Relaxed structures: P21/c MoO2(010) on Fm-3m Li2O(111)

1 cell of MoO2(010) on 3 of Li2O(111), with [101] along [1-21]; the film is strained by +1.3% and −0.9% in the plane and −0.2% along its normal. The learned potential PET-MAD placed the film on the substrate, for up to three pairs of terminations. DFT then relaxed up to 6 Å on each side of the interface, with the rest of the substrate held and the rest of the film rigid, and the same atoms of each slab alone.

The interface (42 Li, 10 Mo and 41 O atoms), relaxed in r2SCAN+rVV10:
93
Lattice="0 5.5906 0 -4.8416 -2.7953 0 0 0 44.8" pbc="T T F"
Li -4.84 -0.934 6.717
Li -3.226 1.861 6.717
Li -1.612 4.657 6.717
O -3.225 -0.001 7.345
O -4.839 2.794 7.345
O -1.611 2.794 7.345
Li -4.837 0.932 8.003
Li -1.61 0.932 8.003
Li -3.223 3.727 8.003
Li -3.227 -0.002 9.315
Li -1.614 2.793 9.315
Li 0 5.588 9.315
O -4.837 0.931 9.972
O -1.609 0.931 9.972
O -3.223 3.726 9.972
Li -4.84 -0.934 10.619
Li -3.227 1.862 10.619
Li -1.613 4.657 10.619
Li -3.228 -1.864 11.924
Li -1.614 0.932 11.924
Li 0 3.727 11.924
O -1.614 -0.932 12.583
O -3.228 1.863 12.583
O 0 1.864 12.583
Li -3.228 0 13.242
Li 0 0 13.242
Li -1.614 2.795 13.242
Li -1.614 -0.932 14.56
Li -3.228 1.863 14.56
Li 0 1.864 14.56
O -3.228 0 15.218
O 0 0 15.218
O -1.614 2.795 15.218
Li -3.228 -1.864 15.877
Li -1.614 0.932 15.877
Li 0 3.727 15.877
Li -3.228 0 17.195
Li 0 0 17.195
Li -1.614 2.795 17.195
O -3.228 -1.863 17.854
O -1.614 0.932 17.854
O 0 3.727 17.854
Li -1.614 -0.932 18.513
Li -3.228 1.863 18.513
Li 0 1.864 18.513
Li -3.227 -1.862 19.83
Li -1.614 0.93 19.837
Li -0.001 3.726 19.834
O -4.84 -0.929 20.483
O -1.618 -0.928 20.484
O -3.227 1.855 20.481
Li -3.234 -0.006 21.162
Li -4.827 2.795 21.152
Li -1.624 2.798 21.152
Li -1.602 -0.909 22.478
Li -3.219 1.831 22.498
Li -0.021 1.869 22.486
O -4.822 2.793 23.087
O -1.629 2.794 23.086
O -3.234 -0.009 23.164
Li -3.219 3.72 23.756
Li -1.567 0.938 23.919
Li -0.061 3.75 23.857
O -0.89 1.101 25.828
O -0.737 3.951 25.786
Mo -0.42 2.536 27.088
Mo -0.544 -0.289 27.154
O -4.105 -1.73 27.803
O -4.078 1.184 27.841
O -1.703 2.533 28.394
O -1.879 -0.291 28.46
Mo -2.844 1.279 29.504
Mo -2.929 3.733 29.463
O -3.903 -0.243 30.36
O -4.07 2.466 30.478
O -1.627 3.875 30.843
O -1.473 1.163 30.918
Mo -0.404 2.68 31.849
Mo -0.564 5.156 31.927
O -4.362 -1.708 32.878
O -4.211 1.159 32.969
O -1.767 2.568 33.274
O -1.936 -0.313 33.386
Mo -2.856 1.285 34.327
Mo -2.975 3.761 34.266
O -3.877 -0.224 35.344
O -4.034 2.479 35.419
O -1.661 3.864 35.796
O -1.554 1.156 35.879
Mo -0.382 2.587 36.642
Mo -0.499 5.181 36.743
O -4.755 -1.681 37.782
O -0.356 3.844 38.084

The strained slab of P21/c MoO2(010) alone (10 Mo and 20 O atoms), relaxed in r2SCAN+rVV10:
30
Lattice="0 5.5906 0 -4.8416 -2.7953 0 0 0 25.6" pbc="T T F"
O -0.791 3.923 6.742
O -0.848 1.073 6.768
Mo -0.407 2.506 8.004
Mo -0.527 5.277 8.073
O -4.072 -1.756 8.703
O -4.059 1.152 8.746
O -1.679 2.5 9.323
O -1.864 -0.311 9.389
Mo -2.836 1.252 10.419
Mo -2.921 3.705 10.371
O -3.895 -0.269 11.276
O -4.06 2.443 11.392
O -1.472 1.14 11.836
O -1.624 3.848 11.758
Mo -0.396 2.654 12.761
Mo -0.556 5.13 12.838
O -4.354 -1.735 13.789
O -4.203 1.133 13.88
O -1.759 2.542 14.185
O -1.928 -0.339 14.297
Mo -2.848 1.259 15.238
Mo -2.967 3.735 15.177
O -3.869 -0.25 16.256
O -4.027 2.453 16.331
O -1.653 3.837 16.708
O -1.546 1.13 16.79
Mo -0.374 2.561 17.553
Mo -0.491 5.155 17.654
O -4.747 -1.708 18.694
O -0.348 3.818 18.996
